Relaxed structures from a DFT study of the Σ7 (111) twist grain boundary in fluorite CoSi2

They can include metastable forms and reference structures, such as a clean host or a free molecule. Learned potentials proposed many of the starting structures, and made any amorphous part.

One form of the boundary (63 Co and 126 Si atoms), relaxed in r2SCAN:
189
Lattice="9.9445 0 0.001 4.9722 8.6122 0.0009 -5.6885 0.0073 27.4754" pbc="T T T"
Si 4.254 0.816 0.749
Si 9.944 5.75 0.737
Si 6.396 6.969 0.689
Si 10.632 2.042 0.754
Si 7.114 3.271 0.765
Si 3.558 4.511 0.758
Si 12.798 8.222 0.764
Co 2.11 0.402 1.53
Co 11.344 4.094 1.545
Co 7.813 5.33 1.528
Co 10.669 7.804 1.542
Co 4.986 2.852 1.565
Co 4.279 6.584 1.551
Co 8.521 1.646 1.661
Si 2.833 2.456 2.268
Si 5.684 4.917 2.272
Si 12.085 6.152 2.264
Si 8.525 7.384 2.274
Si 0.016 0.008 2.373
Si 6.39 1.212 2.377
Si 9.217 3.712 2.366
Si 2.143 0.422 3.782
Si 4.963 2.855 3.804
Si 11.355 4.115 3.791
Si 7.793 5.342 3.781
Si 4.284 6.566 3.794
Si 10.663 7.773 3.79
Si 8.524 1.642 3.931
Co 2.886 2.457 4.577
Co 5.661 4.966 4.578
Co 12.055 6.108 4.569
Co 8.526 7.384 4.59
Co 0.13 0.048 4.845
Co 6.368 1.095 4.848
Co 9.129 3.786 4.838
Si 0.714 2.249 5.155
Si 6.933 3.191 5.155
Si 12.951 8.098 5.156
Si 4.169 0.776 5.256
Si 3.552 4.51 5.298
Si 9.956 5.847 5.252
Si 6.48 6.916 5.256
Si 8.524 7.385 6.909
Si 4.173 2.51 6.962
Si 1.501 4.981 6.96
Si 4.976 6.056 6.959
Si 6.928 0.093 7.054
Si 0.718 1.038 7.054
Si 7.977 3.801 7.055
Co 6.369 2.19 7.385
Co 10.072 3.238 7.383
Co 4.155 8.116 7.385
Co 2.892 0.827 7.631
Co 3.549 4.515 7.619
Co 7.075 5.79 7.631
Co 10.628 6.931 7.639
Si 8.523 1.643 8.285
Si 4.965 0.429 8.415
Si 2.144 2.859 8.426
Si 5.687 4.127 8.424
Si 9.247 5.334 8.415
Si 2.818 6.559 8.427
Si 6.384 7.784 8.415
Si 6.389 2.074 9.841
Si 0.015 3.278 9.843
Si 4.247 8.192 9.843
Si 2.839 0.826 9.939
Si 3.549 4.515 9.936
Si 7.103 5.747 9.938
Si 10.653 6.978 9.942
Co 8.523 1.641 10.56
Co 4.989 0.43 10.656
Co 2.114 2.875 10.679
Co 5.689 4.095 10.673
Co 9.234 5.314 10.656
Co 2.845 6.576 10.679
Co 6.374 7.807 10.657
Si 7.115 0.017 11.439
Si 0.688 1.24 11.444
Si 4.254 2.466 11.45
Si 7.818 3.672 11.432
Si 4.974 6.154 11.45
Si 8.525 7.387 11.44
Si 1.419 4.931 11.459
Si -1.424 1.637 12.921
Si 4.974 0.42 12.969
Si 2.119 2.88 12.982
Si 5.684 4.102 12.975
Si 9.233 5.333 12.969
Si 2.842 6.567 12.982
Si 6.395 7.798 12.97
Co -2.843 0.004 13.738
Co 0.697 1.233 13.741
Co 4.254 2.468 13.738
Co 7.818 3.682 13.723
Co 4.977 6.153 13.738
Co 8.534 7.388 13.735
Co 1.413 4.939 13.753
Si 2.837 0.823 14.506
Si 6.389 2.054 14.494
Si -0.002 3.288 14.507
Si 3.547 4.519 14.501
Si 7.112 5.741 14.494
Si 4.257 8.201 14.507
Si 10.655 6.984 14.555
Si 0.706 1.234 16.035
Si 4.257 2.467 16.026
Si 7.812 3.69 16.017
Si 1.413 4.948 16.044
Si 4.977 6.155 16.026
Si 8.543 7.381 16.032
Si 2.116 8.604 16.037
Co 2.857 0.814 16.819
Co 6.386 2.045 16.797
Co -0.003 3.307 16.82
Co 3.542 4.526 16.802
Co 7.117 5.746 16.797
Co 4.242 8.191 16.82
Co 0.708 6.98 16.916
Si -1.422 1.643 17.534
Si 2.128 2.874 17.538
Si 5.682 4.106 17.54
Si 6.392 7.795 17.537
Si 4.984 0.429 17.633
Si 9.216 5.343 17.633
Si 2.842 6.547 17.635
Si 6.413 2.062 19.049
Si 7.087 5.761 19.05
Si 2.847 0.837 19.061
Si -0.016 3.287 19.061
Si 3.545 4.494 19.052
Si 4.266 8.192 19.061
Si 0.708 6.978 19.191
Co -1.397 1.69 19.836
Co 2.156 2.831 19.845
Co 6.339 7.794 19.845
Co 5.682 4.105 19.857
Co 5.076 0.505 20.091
Co -0.841 5.383 20.093
Co 2.862 6.431 20.091
Si 1.254 4.82 20.421
Si 8.513 7.583 20.422
Si 2.303 8.528 20.422
Si 4.255 2.565 20.517
Si 7.73 3.639 20.516
Si 5.058 6.111 20.514
Si 0.707 1.235 20.567
Si 2.751 1.705 22.22
Si -0.725 2.774 22.224
Si 5.679 4.111 22.178
Si 5.062 7.845 22.22
Si -3.72 0.523 22.32
Si 2.298 5.43 22.32
Si 8.517 6.372 22.321
Co 0.102 4.835 22.638
Co 2.863 7.525 22.628
Co 9.101 8.572 22.631
Co 0.705 1.237 22.886
Co -2.824 2.513 22.907
Co 3.57 3.655 22.898
Co 6.345 6.164 22.899
Si 0.707 6.979 23.545
Si -1.432 0.848 23.686
Si 4.947 2.055 23.682
Si 1.438 3.279 23.695
Si -2.124 4.506 23.685
Si 4.268 5.765 23.672
Si 7.088 8.199 23.694
Si 0.014 4.909 25.11
Si 2.841 7.408 25.099
Si 9.215 8.613 25.103
Si 0.706 1.237 25.202
Si -2.854 2.469 25.212
Si 3.547 3.703 25.204
Si 6.398 6.165 25.208
Co 0.71 6.975 25.815
Co -1.438 0.817 25.934
Co 4.952 2.036 25.925
Co 1.418 3.291 25.948
Co -2.113 4.527 25.931
Co 4.245 5.769 25.911
Co 7.121 8.218 25.946
Si -3.567 0.399 26.712
Si -0.713 2.87 26.739
Si 5.673 4.11 26.718
Si 2.117 5.35 26.711
Si -1.401 6.579 26.722
Si 4.977 7.805 26.727
Si 2.835 1.652 26.787

One form of the boundary (56 Co and 112 Si atoms), relaxed in r2SCAN:
168
Lattice="9.9445 0 -0.0031 4.9722 8.6122 0 0.7451 5.3113 24.4289" pbc="T T T"
Si 2.493 1.431 0.741
Si 5.324 3.894 0.689
Si 6.037 0.215 0.751
Si 8.881 2.691 0.759
Si 11.706 5.122 0.769
Si 8.182 6.337 0.764
Si 4.614 7.583 0.759
Co 10.302 1.048 1.543
Co 6.75 2.277 1.531
Co 3.196 3.485 1.524
Co 6.051 5.92 1.544
Co 8.883 8.39 1.54
Co 12.407 7.176 1.56
Co 9.596 4.716 1.66
Si 8.168 0.625 2.27
Si 4.617 1.843 2.276
Si 3.904 5.537 2.262
Si 6.743 7.988 2.26
Si 11.036 3.081 2.364
Si 7.459 4.288 2.372
Si 10.286 6.778 2.376
Si 0.37 1.027 3.788
Si 6.751 2.238 3.784
Si 3.218 3.5 3.777
Si 6.034 5.925 3.788
Si 12.421 7.193 3.8
Si 8.857 8.409 3.789
Si 9.592 4.716 3.931
Co 4.615 1.843 4.596
Co 3.957 5.537 4.559
Co 6.718 8.035 4.562
Co 13.114 9.189 4.582
Co 11.148 3.12 4.83
Co 7.437 4.169 4.841
Co 10.196 6.856 4.841
Si 2.567 1.37 5.25
Si 9.052 2.562 5.157
Si 11.733 5.32 5.156
Si 7.994 6.269 5.159
Si 5.234 3.852 5.253
Si 4.619 7.584 5.298
Si 11.017 8.919 5.258
Si 4.627 1.837 6.916
Si 5.244 5.566 6.964
Si 12.528 8.046 6.956
Si 6.06 9.117 6.961
Si 8.006 3.166 7.058
Si 1.801 4.103 7.055
Si 9.054 6.867 7.058
Co 10.205 2.571 7.373
Co 7.441 5.26 7.385
Co 11.152 6.304 7.373
Co 4.629 7.576 7.618
Co 11.714 9.997 7.632
Co 3.968 3.881 7.652
Co 8.158 8.854 7.655
Si 9.602 4.711 8.283
Si 2.483 2.234 8.426
Si 6.045 3.492 8.426
Si 3.223 5.921 8.425
Si 6.763 7.195 8.437
Si 10.332 8.399 8.414
Si 13.848 9.623 8.43
Si 10.297 2.649 9.842
Si 7.463 5.144 9.85
Si 11.041 6.343 9.838
Si 4.628 7.578 9.938
Si 11.743 10.044 9.944
Si 3.915 3.879 9.954
Si 8.185 8.807 9.952
Co 9.599 4.714 10.554
Co 6.07 3.492 10.671
Co 3.193 5.933 10.674
Co 6.761 7.169 10.69
Co 10.324 8.379 10.654
Co 13.882 9.642 10.683
Co 7.442 10.859 10.67
Si 1.765 4.3 11.45
Si 8.896 6.744 11.445
Si 8.203 3.083 11.455
Si 5.333 5.533 11.473
Si 12.453 7.994 11.463
Si 6.051 9.216 11.525
Si 9.601 10.445 11.455
Si 9.603 4.712 12.903
Si 6.054 3.482 12.974
Si 3.201 5.934 12.965
Si 6.759 7.184 12.983
Si 10.321 8.395 12.955
Si 13.889 9.628 12.979
Si 7.451 10.845 12.973
Co 1.772 4.286 13.745
Co 8.893 6.759 13.738
Co 8.212 3.069 13.758
Co 5.33 5.549 13.774
Co 12.461 7.995 13.754
Co 9.584 10.436 13.757
Co 6.055 9.214 13.874
Si 3.912 3.884 14.484
Si 7.47 5.121 14.476
Si 11.026 6.35 14.49
Si 11.739 10.049 14.474
Si 4.614 7.585 14.59
Si 8.191 8.784 14.578
Si 5.357 11.279 14.586
Si 1.806 4.304 15.998
Si 5.322 5.528 16.014
Si 8.891 6.733 15.992
Si 12.431 8.007 16.003
Si 9.609 10.436 16.002
Si 13.171 11.694 16.002
Si 6.052 9.217 16.145
Co 3.94 3.931 16.796
Co 7.497 5.074 16.773
Co 11.025 6.352 16.81
Co 11.686 10.047 16.776
Co 8.213 8.668 17.044
Co 4.502 7.624 17.055
Co 5.449 11.357 17.055
Si 6.601 7.061 17.37
Si 13.853 9.825 17.374
Si 7.648 10.762 17.371
Si 9.594 4.811 17.467
Si 3.126 5.882 17.472
Si 10.41 8.362 17.464
Si 11.027 12.091 17.512
Si 11.036 6.344 19.131
Si 4.637 5.009 19.17
Si 10.42 10.076 19.175
Si 13.087 12.558 19.178
Si 7.66 7.659 19.269
Si 3.921 8.608 19.273
Si 6.602 11.366 19.272
Co 5.458 7.072 19.587
Co 8.217 9.758 19.587
Co 4.506 10.808 19.599
Co 2.54 4.739 19.846
Co 11.039 12.085 19.832
Co 8.936 5.893 19.866
Co 11.697 8.391 19.869
Si 6.062 9.212 20.497
Si 6.797 5.518 20.639
Si 3.233 6.735 20.628
Si 9.62 8.003 20.64
Si 8.903 11.69 20.644
Si 15.284 12.901 20.64
Si 12.436 10.428 20.651
Si 5.368 7.149 22.052
Si 8.196 9.64 22.056
Si 4.618 10.847 22.064
Si 8.911 5.94 22.168
Si 11.75 8.391 22.166
Si 11.037 12.085 22.152
Si 7.486 13.303 22.158
Co 6.058 9.212 22.768
Co 6.772 5.538 22.888
Co 3.247 6.752 22.868
Co 9.603 8.008 22.884
Co 12.458 10.442 22.904
Co 8.904 11.651 22.897
Co 5.352 12.879 22.885
Si 11.04 6.345 23.669
Si 7.472 7.591 23.664
Si 3.948 8.806 23.659
Si 10.33 10.034 23.739
Si 6.773 11.237 23.669
Si 13.161 12.497 23.688
Si 9.617 13.713 23.677

One form of the boundary (63 Co and 126 Si atoms), relaxed in r2SCAN:
189
Lattice="9.9445 0 0.0003 4.9722 8.6122 -0.0006 -1.4144 -4.934 27.4727" pbc="T T T"
Co 8.165 0.624 0.004
Co 11.015 3.069 0
Co 7.458 4.306 0
Co 3.902 5.541 -0.001
Co 10.285 6.766 0.015
Si 6.035 0.205 0.77
Si 2.495 1.429 0.755
Si 8.882 2.671 0.771
Si 5.327 3.898 0.757
Si 11.716 5.127 0.761
Si 8.163 6.352 0.816
Si 4.617 7.591 0.767
Si 8.168 0.618 2.299
Si 4.621 1.849 2.28
Si 11.012 3.071 2.289
Si 7.463 4.324 2.298
Si 3.904 5.538 2.288
Si 10.277 6.762 2.306
Si 6.763 7.981 2.293
Co 6.018 0.197 3.083
Co 2.493 1.421 3.058
Co 8.881 2.689 3.085
Co 5.335 3.905 3.06
Co 11.708 5.128 3.062
Co 4.636 7.577 3.081
Co 8.166 6.355 3.177
Si 10.301 1.025 3.801
Si 6.749 2.256 3.803
Si 3.196 3.484 3.799
Si 12.43 7.179 3.797
Si 3.892 -0.194 3.895
Si 9.608 4.723 3.896
Si 6.033 5.928 3.894
Si 6.029 0.219 5.324
Si 2.464 1.44 5.31
Si 8.893 2.665 5.326
Si 5.332 3.874 5.312
Si 11.736 5.142 5.311
Si 14.557 7.574 5.323
Si 8.169 6.357 5.451
Co 10.276 1.071 6.11
Co 6.717 2.212 6.115
Co 3.194 3.486 6.113
Co 12.483 7.176 6.099
Co 3.802 -0.117 6.353
Co 9.719 4.763 6.35
Co 6.015 5.811 6.353
Si 1.603 -0.706 6.684
Si 7.625 4.201 6.681
Si 10.31 6.962 6.681
Si 8.17 0.612 6.832
Si 4.618 1.946 6.782
Si 11.092 3.022 6.779
Si 3.817 5.491 6.774
Si 3.198 3.479 8.433
Si 8.795 -1.401 8.487
Si 6.135 1.07 8.475
Si 9.595 2.144 8.485
Si 2.657 -0.106 8.582
Si 6.583 4.807 8.58
Si 10.312 5.746 8.577
Co 4.754 -0.666 8.89
Co 8.777 4.212 8.891
Co 6.021 6.9 8.9
Co 5.313 3.021 9.135
Co 8.175 0.6 9.154
Co 1.749 1.883 9.16
Co 12.485 5.528 9.16
Si 8.179 6.352 9.813
Si 3.93 1.43 9.929
Si 7.444 2.651 9.944
Si 11 3.878 9.942
Si 4.617 5.133 9.931
Si 6.765 -1.052 9.955
Si 10.311 0.218 9.961
Si 1.074 -1.832 11.371
Si 4.641 -0.626 11.362
Si 8.865 4.286 11.362
Si 8.171 0.599 11.469
Si 1.775 1.842 11.468
Si 5.334 3.071 11.452
Si 12.433 5.527 11.465
Co 8.185 6.35 12.087
Co 6.732 -1.045 12.208
Co 10.313 0.187 12.215
Co 3.913 1.412 12.167
Co 7.465 2.666 12.192
Co 10.985 3.906 12.185
Co 4.645 5.133 12.169
Si 8.877 -1.448 13.001
Si 2.504 -0.23 12.983
Si 6.041 1.016 12.988
Si 9.59 2.249 13.002
Si 3.197 3.483 12.966
Si 6.773 4.724 12.971
Si 10.286 5.943 13.031
Si 3.217 -2.267 14.441
Si 6.73 -1.048 14.501
Si 10.306 0.192 14.507
Si 3.913 1.426 14.47
Si 7.462 2.659 14.484
Si 10.999 3.906 14.489
Si 4.626 5.124 14.472
Co 8.859 -1.457 15.303
Co 2.518 -0.23 15.288
Co 6.038 1.01 15.28
Co 9.591 2.264 15.305
Co 3.19 3.488 15.257
Co 6.771 4.721 15.264
Co 5.318 -2.675 15.386
Si 1.07 -1.851 16.008
Si 8.169 0.605 16.021
Si 11.728 1.834 16.004
Si 5.332 3.077 16.004
Si 4.638 -0.61 16.11
Si 8.862 4.302 16.11
Si 12.43 5.508 16.102
Si 8.886 -1.458 17.541
Si 2.503 -0.202 17.53
Si 6.059 1.025 17.528
Si 9.573 2.246 17.543
Si 3.193 3.457 17.511
Si 6.738 4.727 17.517
Si 5.325 -2.676 17.66
Co 1.019 -1.852 18.312
Co 8.19 0.654 18.337
Co 11.754 1.793 18.312
Co 5.328 3.076 18.318
Co 7.482 -3.224 18.572
Co 4.727 -0.536 18.581
Co 8.749 4.342 18.583
Si 3.191 -2.07 18.895
Si 6.92 -1.131 18.892
Si 10.847 3.782 18.89
Si 10.305 0.196 19.039
Si 3.908 1.532 18.987
Si 7.368 2.606 18.998
Si 4.709 5.077 18.985
Si 5.333 3.064 20.64
Si 9.686 -1.815 20.699
Si 2.411 0.654 20.693
Si 8.885 1.73 20.691
Si 3.193 -3.286 20.792
Si 5.878 -0.526 20.792
Si 11.9 4.381 20.789
Co 7.488 -2.135 21.12
Co 3.784 -1.087 21.122
Co 9.701 3.793 21.119
Co 1.02 -3.501 21.373
Co 10.309 0.19 21.36
Co 6.786 1.464 21.358
Co 3.227 2.605 21.362
Si 5.335 -2.681 22.021
Si -1.054 -3.898 22.15
Si 4.61 1.01 22.146
Si 7.474 3.457 22.148
Si 1.767 -1.467 22.162
Si 8.171 -0.198 22.161
Si 11.039 2.235 22.162
Si 7.471 -2.252 23.578
Si 3.895 -1.047 23.576
Si 9.611 3.869 23.578
Si 1.073 -3.503 23.675
Si 10.307 0.191 23.673
Si 6.754 1.419 23.669
Si 3.202 2.651 23.671
Co 5.337 -2.679 24.295
Co 8.867 -3.902 24.392
Co 1.795 -1.453 24.411
Co 8.168 -0.229 24.413
Co 4.622 0.987 24.387
Co 11.01 2.255 24.415
Co 7.485 3.478 24.389
Si 6.74 -4.306 25.179
Si 3.226 -3.087 25.166
Si 9.599 -1.863 25.184
Si 6.04 -0.648 25.175
Si 2.491 0.605 25.184
Si 8.882 1.827 25.193
Si 5.335 3.057 25.174
Si 8.886 -3.915 26.705
Si 5.34 -2.676 26.657
Si 1.787 -1.451 26.711
Si 8.176 -0.223 26.716
Si 4.621 1.004 26.701
Si 11.009 2.247 26.717
Si 7.468 3.471 26.702
Co 3.218 -3.09 27.457
Co 5.338 3.052 27.469

One form of the boundary (63 Co and 126 Si atoms), relaxed in r2SCAN:
189
Lattice="9.9445 0 0.0017 4.9722 8.6122 0.001 1.4185 -2.4618 27.4775" pbc="T T T"
Si 3.551 4.52 0.748
Si 9.953 5.738 0.736
Si 12.782 8.201 0.689
Si 4.248 0.815 0.765
Si 10.666 2.03 0.764
Si 7.1 3.276 0.758
Si 6.397 6.996 0.753
Co 11.368 4.083 1.542
Co 7.818 5.354 1.545
Co 4.265 6.584 1.53
Co 10.654 7.793 1.528
Co 8.535 1.614 1.552
Co 4.949 2.868 1.565
Co 2.137 0.409 1.662
Si 6.389 1.231 2.273
Si 9.229 3.682 2.266
Si 5.683 4.931 2.267
Si 12.076 6.149 2.275
Si 9.944 -0.018 2.373
Si 2.827 2.472 2.378
Si 8.55 7.387 2.366
Si 8.516 1.619 3.795
Si 4.963 2.885 3.804
Si 11.345 4.103 3.79
Si 7.831 5.333 3.79
Si 4.265 6.545 3.782
Si 10.674 7.805 3.781
Si 2.132 0.409 3.932
Co 6.442 1.227 4.579
Co 9.206 3.729 4.57
Co 5.657 4.884 4.573
Co 12.075 6.149 4.592
Co 9.921 -0.138 4.846
Co 2.737 2.549 4.849
Co 8.659 7.425 4.838
Si 4.27 1.013 5.157
Si 10.482 1.959 5.156
Si 6.563 6.869 5.155
Si 7.722 -0.458 5.256
Si 7.101 3.282 5.298
Si 3.56 4.614 5.255
Si 10.029 5.678 5.252
Si 12.075 6.152 6.91
Si 7.725 1.276 6.96
Si 5.054 3.745 6.962
Si 8.532 4.821 6.961
Si 4.272 -0.197 7.056
Si 11.53 2.566 7.056
Si 5.509 7.47 7.053
Co 9.92 0.955 7.385
Co 3.681 2.002 7.387
Co 7.709 6.882 7.382
Co 6.446 -0.408 7.634
Co 7.103 3.282 7.619
Co 10.63 4.555 7.637
Co 4.237 5.696 7.633
Si 2.131 0.408 8.285
Si 5.699 1.625 8.428
Si 9.24 2.892 8.424
Si 12.802 4.099 8.416
Si 6.372 5.326 8.426
Si 9.938 6.55 8.416
Si 13.491 7.806 8.416
Si 9.942 0.839 9.84
Si 3.57 2.043 9.844
Si 7.801 6.957 9.843
Si 6.393 -0.409 9.94
Si 7.103 3.28 9.936
Si 10.658 4.511 9.94
Si 14.207 5.743 9.94
Co 2.132 0.406 10.559
Co 8.544 -0.806 10.656
Co 5.668 1.64 10.681
Co 9.243 2.86 10.674
Co 12.789 4.079 10.657
Co 6.399 5.342 10.678
Co 9.927 6.572 10.658
Si 4.242 0.005 11.445
Si 11.373 2.438 11.432
Si 12.079 6.152 11.441
Si 5.697 7.394 11.441
Si 7.809 1.231 11.45
Si 4.974 3.696 11.46
Si 8.528 4.919 11.451
Si 2.131 0.402 12.922
Si 8.528 -0.815 12.969
Si 5.674 1.645 12.983
Si 9.238 2.867 12.975
Si 12.788 4.098 12.969
Si 6.397 5.332 12.981
Si 9.949 6.563 12.971
Co 0.712 -1.231 13.739
Co 4.251 -0.002 13.742
Co 7.808 1.233 13.738
Co 11.372 2.447 13.723
Co 8.532 4.918 13.739
Co 12.089 6.153 13.736
Co 4.968 3.704 13.754
Si 6.391 -0.412 14.506
Si 9.943 0.819 14.496
Si 3.552 2.053 14.508
Si 7.102 3.284 14.502
Si 10.666 4.506 14.494
Si 7.812 6.966 14.508
Si 14.209 5.748 14.556
Si 10.643 -1.243 16.036
Si 4.261 -0.001 16.036
Si 7.812 1.232 16.027
Si 11.366 2.454 16.018
Si 4.967 3.713 16.045
Si 8.531 4.92 16.027
Si 12.098 6.146 16.032
Co 6.413 -0.421 16.819
Co 9.941 0.809 16.799
Co 3.551 2.071 16.82
Co 7.097 3.291 16.804
Co 10.672 4.51 16.797
Co 7.796 6.957 16.821
Co 14.208 5.745 16.918
Si 2.133 0.408 17.537
Si 5.682 1.64 17.537
Si 9.237 2.871 17.541
Si 9.947 6.56 17.537
Si 8.539 -0.806 17.635
Si 12.77 4.108 17.634
Si 6.398 5.312 17.637
Si 10.641 4.526 19.049
Si 2.849 -1.655 19.061
Si 6.402 -0.399 19.061
Si 9.968 0.825 19.051
Si 3.538 2.052 19.061
Si 7.1 3.259 19.054
Si 14.209 5.743 19.192
Co 12.103 0.455 19.844
Co 5.71 1.596 19.84
Co 9.894 6.559 19.844
Co 9.237 2.869 19.858
Co 8.631 -0.731 20.095
Co 12.659 4.149 20.09
Co 6.419 5.196 20.092
Si 10.831 -1.32 20.425
Si 4.81 3.585 20.421
Si 12.068 6.348 20.421
Si 7.808 1.329 20.517
Si 11.286 2.406 20.515
Si 8.615 4.875 20.518
Si 4.265 -0.001 20.567
Si 6.311 0.473 22.225
Si 12.78 1.536 22.222
Si 9.239 2.869 22.179
Si 8.618 6.608 22.221
Si 9.777 -0.718 22.322
Si 5.858 4.191 22.321
Si 12.07 5.138 22.32
Co 7.681 -1.275 22.639
Co 13.603 3.601 22.629
Co 6.419 6.288 22.631
Co 4.265 0.002 22.886
Co 10.683 1.267 22.904
Co 7.134 2.421 22.907
Co 9.898 4.924 22.898
Si 14.208 5.742 23.546
Si 5.666 -1.654 23.696
Si 12.075 -0.394 23.695
Si 8.509 0.817 23.687
Si 4.995 2.048 23.687
Si 11.377 3.266 23.673
Si 7.824 4.532 23.682
Si 7.79 -1.236 25.111
Si 13.513 3.678 25.1
Si 6.396 6.169 25.104
Si 4.264 0.001 25.202
Si 10.657 1.22 25.21
Si 7.111 2.469 25.212
Si 9.951 4.92 25.204
Co 14.203 5.742 25.816
Co 5.686 -1.642 25.949
Co 12.075 -0.433 25.947
Co 8.522 0.797 25.932
Co 4.972 2.068 25.935
Co 11.391 3.283 25.912
Co 7.805 4.536 25.926
Si 9.943 -0.845 26.724
Si 6.387 0.413 26.741
Si 12.789 1.631 26.729
Si 9.24 2.875 26.719
Si 5.674 4.121 26.713
Si 12.092 5.335 26.712
Si 3.558 -2.05 26.789

One form of the boundary (63 Co and 126 Si atoms), relaxed in r2SCAN:
189
Lattice="9.9445 0 0.0006 4.9722 8.6122 -0.0039 2.0445 1.7182 27.7626" pbc="T T T"
Co 6.018 3.057 -0.003
Co 2.486 4.306 0
Co 8.9 5.542 0.004
Co 11.694 8.014 0.02
Co 9.587 1.833 0.062
Si 6.744 5.133 0.668
Si 13.14 6.364 0.738
Si 1.089 0.196 0.768
Si 7.445 1.429 0.833
Si 3.896 2.659 0.767
Si 10.314 3.901 0.811
Si 9.582 7.585 0.824
Si 5.342 6.771 2.222
Si 3.21 0.635 2.276
Si 9.603 1.852 2.326
Si 6.04 3.041 2.27
Si 12.431 4.316 2.288
Si 8.918 5.516 2.288
Si 11.654 7.995 2.313
Co 6.766 5.095 2.914
Co 13.116 6.37 3.048
Co 1.112 0.208 3.108
Co 3.92 2.71 3.079
Co 7.415 1.416 3.223
Co 10.353 3.887 3.167
Co 9.538 7.551 3.195
Si 13.868 8.383 3.625
Si 8.222 3.465 3.761
Si 4.627 4.793 3.763
Si 5.187 1.008 3.854
Si 1.854 2.254 3.897
Si 11.017 5.953 3.919
Si 7.394 7.115 3.852
Si 6.799 4.944 5.037
Si 13.075 6.599 5.31
Si 4.113 2.969 5.36
Si 10.47 3.86 5.44
Si 5.963 8.857 5.355
Si 6.834 1.738 5.471
Si 9.386 7.503 5.484
Co 13.592 8.947 5.745
Co 8.231 3.321 6.123
Co 4.811 5.146 6.153
Co 4.749 1.034 6.296
Co 2.112 2.264 6.285
Co 7.039 6.783 6.266
Co 11.115 6.033 6.379
Si 11.534 8.351 6.677
Si 9.048 5.384 6.811
Si 12.694 4.396 6.876
Si 9.818 1.912 6.998
Si 4.752 7.276 6.976
Si 7.727 8.728 6.998
Si 6.688 4.563 7.291
Si 3.937 1.357 8.542
Si 7.483 2.548 8.461
Si 10.958 3.653 8.65
Si 4.575 4.981 8.554
Si 11.714 7.213 8.633
Si 7.942 6.231 8.698
Si 15.249 8.68 8.838
Co 6.074 0.808 8.934
Co 10.139 5.671 9.002
Co 3.11 3.363 9.135
Co 9.55 2.092 9.28
Co 13.855 7.008 9.304
Co 7.453 8.312 9.274
Co 6.642 4.527 9.46
Si 5.271 2.848 9.998
Si 9.602 7.825 9.957
Si 13.067 9.062 10.039
Si 1.779 1.718 10.108
Si 8.787 4.1 10.102
Si 12.388 5.356 10.065
Si 5.993 6.615 10.165
Si 6.001 0.849 11.463
Si 3.161 3.324 11.548
Si 10.232 5.747 11.488
Si 9.551 2.083 11.601
Si 13.813 7.014 11.621
Si 7.427 8.236 11.611
Si 6.695 4.552 11.711
Co 5.265 2.865 12.293
Co 12.364 5.375 12.314
Co 9.592 7.81 12.25
Co 13.065 9.075 12.32
Co 1.76 1.68 12.351
Co 8.839 4.127 12.361
Co 5.999 6.611 12.401
Si 3.879 1.233 13.133
Si 10.974 3.722 13.098
Si 4.561 4.942 13.131
Si 8.152 6.199 13.112
Si 11.685 7.422 13.143
Si 15.214 8.667 13.123
Si 7.395 2.492 13.164
Si 1.749 1.649 14.64
Si 5.278 2.895 14.62
Si 12.402 5.375 14.632
Si 9.568 7.825 14.6
Si 13.084 9.084 14.63
Si 8.811 4.118 14.652
Si 5.989 6.595 14.665
Co 3.898 1.242 15.443
Co 10.964 3.706 15.362
Co 4.599 4.942 15.449
Co 8.124 6.189 15.402
Co 15.203 8.636 15.412
Co 7.371 2.507 15.513
Co 11.698 7.452 15.47
Si 3.15 3.303 16.142
Si 10.268 5.764 16.052
Si 9.536 2.08 16.152
Si 13.802 6.993 16.215
Si 7.412 8.234 16.163
Si 6.73 4.57 16.275
Si 10.962 9.468 16.3
Si 10.97 3.702 17.598
Si 3.896 1.255 17.724
Si 4.575 4.961 17.699
Si 8.176 6.217 17.661
Si 15.184 8.599 17.655
Si 7.361 2.492 17.806
Si 11.692 7.469 17.765
Co 10.321 5.79 18.303
Co 9.51 2.005 18.489
Co 3.108 3.308 18.459
Co 7.413 8.225 18.484
Co 13.853 6.954 18.628
Co 6.824 4.646 18.761
Co 10.889 9.508 18.829
Si 1.714 1.637 18.925
Si 5.249 3.104 19.13
Si 9.021 4.086 19.065
Si 6.005 6.664 19.114
Si 12.388 5.335 19.21
Si 13.026 8.96 19.221
Si 9.48 7.769 19.302
Si 10.275 5.754 20.472
Si 9.236 1.589 20.766
Si 12.211 3.041 20.788
Si 7.145 8.405 20.765
Si 4.269 5.921 20.888
Si 7.915 4.933 20.952
Si 5.429 1.966 21.087
Co 5.848 4.284 21.384
Co 9.924 3.534 21.497
Co 14.851 8.053 21.478
Co 12.214 9.283 21.468
Co 12.152 5.171 21.61
Co 8.732 6.995 21.64
Co 3.371 1.37 22.018
Si 7.577 2.813 22.279
Si 6.493 6.457 22.324
Si 10.129 8.579 22.293
Si 11 1.46 22.409
Si 12.85 7.348 22.404
Si 3.888 3.718 22.453
Si 10.164 5.373 22.726
Si 5.946 4.364 23.844
Si 9.569 3.202 23.911
Si 15.109 8.063 23.866
Si 11.776 9.309 23.909
Si 12.336 5.523 24.001
Si 8.741 6.852 24.002
Si 3.095 1.933 24.139
Co 9.548 8.9 24.541
Co 7.425 2.766 24.569
Co 6.61 6.43 24.596
Co 3.847 3.947 24.715
Co 13.043 7.607 24.684
Co 15.851 10.109 24.656
Co 10.197 5.222 24.849
Si 7.36 8.465 25.437
Si 5.309 2.322 25.451
Si 11.621 3.546 25.541
Si 8.045 4.801 25.475
Si 4.532 6.001 25.476
Si 10.923 7.276 25.494
Si 13.753 9.682 25.487
Si 7.381 2.732 26.939
Si 9.518 8.888 26.931
Si 3.823 3.953 27.025
Si 6.649 6.415 26.953
Si 13.067 7.658 26.997
Si 15.874 10.121 26.995
Si 10.219 5.184 27.096
Co 5.269 2.302 27.743
Co 7.376 8.483 27.702
